Ag2TlBSe4 (I-4)

This crystal was modelled from Ag2InBSe4 (I-4; itself a constructed crystal) by replacing In by Tl.

Method
The geometry is from r2SCAN (our DFT code, 500 eV cutoff) under symmetry constraints. Single-point runs followed with the hybrid HSE06 (our DFT code). Values from PBEsol (our DFT code) and the machine-learned potential PET-OMAD-S follow a separate relaxation.

Computing times, on virtual CPUs of a shared AMD EPYC server
Method | k-points | One run
r2SCAN (our DFT code) | 9×9×9 | 3.9 min on 1 CPU
PBEsol (our DFT code) | 9×9×9 | 1.9 min on 1 CPU
r2SCAN-L (VASP) | 9×9×9 | not given
HSE06 (our DFT code) | 5×5×5 | 82 s on 4 CPUs
HSEsol (our DFT code) | 5×5×5 | 94 s on 4 CPUs
PET-OMAD-S | n/a | under 1 s on 1 CPU
One run is the wall time to compute the 8-atom cell from scratch, at fixed geometry with those k-points, plus any analysis of its bands, orbitals and charges, which differs between methods.

Spin-orbit coupling is left out of the properties listed below, though the crystal holds Tl. The density of states is a broadened average over interpolated bands, and can be 20% or more from the value at the Fermi level itself.

Structure
Tetragonal, I-4 (No. 82), with a = 5.929 Å, c = 10.958 Å
B 2c (0, 1/2, 1/4)
Se 8g (0.201, 0.287, 0.1461)
Ag 2a (0, 0, 0), 2d (1/2, 0, 1/4)
Tl 2b (0, 0, 1/2)

Properties
Band gap (eV): r2SCAN gives 0.28, HSE06 gives 0.83, PBEsol gives 0.00
Formation energy (eV/atom): r2SCAN gives −0.191, PBEsol gives −0.104, PET-OMAD-S gives −0.106
Volume per atom (Å³): r2SCAN gives 24.07, PBEsol gives 23.34, PET-OMAD-S gives 23.33
Bulk modulus (GPa): PBEsol gives 62, PET-OMAD-S gives 60
Density of states at E_F (states/eV per atom): PBEsol gives 0.07
Shear modulus (GPa): PBEsol gives 16, PET-OMAD-S gives 18
Debye temperature from elasticity (K): PBEsol gives 182, PET-OMAD-S gives 191
Highest phonon at Γ (cm⁻¹): PBEsol gives 531, PET-OMAD-S gives 524

Stability
At 0 K, PBEsol finds no imaginary vibration at the zone centre.